Relaxed surfaces of Ti5Al7 (C2/m)

Miller indices refer to the conventional cell with roughly a = 9.8 Å, b = 5.6 Å, c = 13.8 Å, beta = 91.0°. A slab's termination, or an adsorbate's site, needn't be the most stable one. Unless it was free, the lattice is the bulk crystal's, which may come from another functional.

A (001) slab with H added as an adsorbate (Al14HTi10), relaxed in r2SCAN with the first 16 atoms held:
25
Lattice="5.6118 0 0 -2.8059 4.9119 0 0 0 26.3466" pbc="T T F"
Al 2.806 3.351 5.978
Al 1.416 0.914 6.051
Al 4.196 0.914 6.051
Ti 0 3.376 6.272
Ti 0 0.061 8.434
Al -1.412 2.502 8.433
Al 1.412 2.502 8.433
Ti 2.806 0.034 8.525
Ti 2.806 1.693 10.731
Ti 0 1.66 10.777
Al -1.4 4.121 10.773
Al 1.4 4.121 10.773
Al 1.405 0.791 13.073
Al 4.206 0.791 13.073
Ti 0 3.219 13.116
Ti 2.806 3.252 13.07
Ti 0.006 4.862 15.347
Al 1.411 2.39 15.378
Al 4.208 2.412 15.425
Ti 2.799 4.851 15.435
Ti 2.804 1.513 17.619
Al 1.357 3.962 17.741
Al 0.004 1.566 17.814
Al -1.442 4.006 17.767
H 4.127 0.68 18.709

A (001) slab with H added as an adsorbate (Al14HTi10), relaxed in r2SCAN with the first 16 atoms held:
25
Lattice="5.6118 0 0 -2.8059 4.9119 0 0 0 26.3466" pbc="T T F"
Al 2.806 3.351 5.978
Al 1.416 0.914 6.051
Al 4.196 0.914 6.051
Ti 0 3.376 6.272
Ti 0 0.061 8.434
Al -1.412 2.502 8.433
Al 1.412 2.502 8.433
Ti 2.806 0.034 8.525
Ti 2.806 1.693 10.731
Ti 0 1.66 10.777
Al -1.4 4.121 10.773
Al 1.4 4.121 10.773
Al 1.405 0.791 13.073
Al 4.206 0.791 13.073
Ti 0 3.219 13.116
Ti 2.806 3.252 13.07
Ti 0.006 4.875 15.331
Al 1.389 2.404 15.397
Al 4.21 2.407 15.404
Ti 2.821 4.84 15.445
Ti 2.759 1.555 17.591
Al -0.09 1.509 17.801
Al -1.391 3.981 17.759
Al 1.377 4.074 17.771
H 1.33 2.354 18.608

A (001) slab with N added as an adsorbate (Al14NTi10), relaxed in r2SCAN with the first 16 atoms held:
25
Lattice="5.6118 0 0 -2.8059 4.9119 0 0 0 26.3466" pbc="T T F"
Al 2.806 3.351 5.978
Al 1.416 0.914 6.051
Al 4.196 0.914 6.051
Ti 0 3.376 6.272
Ti 0 0.061 8.434
Al -1.412 2.502 8.433
Al 1.412 2.502 8.433
Ti 2.806 0.034 8.525
Ti 2.806 1.693 10.731
Ti 0 1.66 10.777
Al -1.4 4.121 10.773
Al 1.4 4.121 10.773
Al 1.405 0.791 13.073
Al 4.206 0.791 13.073
Ti 0 3.219 13.116
Ti 2.806 3.252 13.07
Ti 0.019 4.873 15.318
Al 1.4 2.408 15.428
Al 4.222 2.424 15.391
Ti 2.829 4.849 15.456
Al 1.432 3.994 17.615
Ti 2.948 1.6 17.736
Al -1.311 4.105 17.873
Al 0.221 1.529 18.076
N -1.296 2.409 18.658

A (001) slab with N added as an adsorbate (Al14NTi10), relaxed in r2SCAN with the first 16 atoms held:
25
Lattice="5.6118 0 0 -2.8059 4.9119 0 0 0 26.3466" pbc="T T F"
Al 2.806 3.351 5.978
Al 1.416 0.914 6.051
Al 4.196 0.914 6.051
Ti 0 3.376 6.272
Ti 0 0.061 8.434
Al -1.412 2.502 8.433
Al 1.412 2.502 8.433
Ti 2.806 0.034 8.525
Ti 2.806 1.693 10.731
Ti 0 1.66 10.777
Al -1.4 4.121 10.773
Al 1.4 4.121 10.773
Al 1.405 0.791 13.073
Al 4.206 0.791 13.073
Ti 0 3.219 13.116
Ti 2.806 3.252 13.07
Ti 0 4.829 15.323
Al 1.408 2.394 15.379
Al 4.204 2.394 15.379
Ti 2.806 4.828 15.46
Al 0 1.585 17.611
Ti 2.806 1.456 17.664
Al -1.479 3.875 17.899
Al 1.479 3.875 17.899
N 0 4.763 18.567
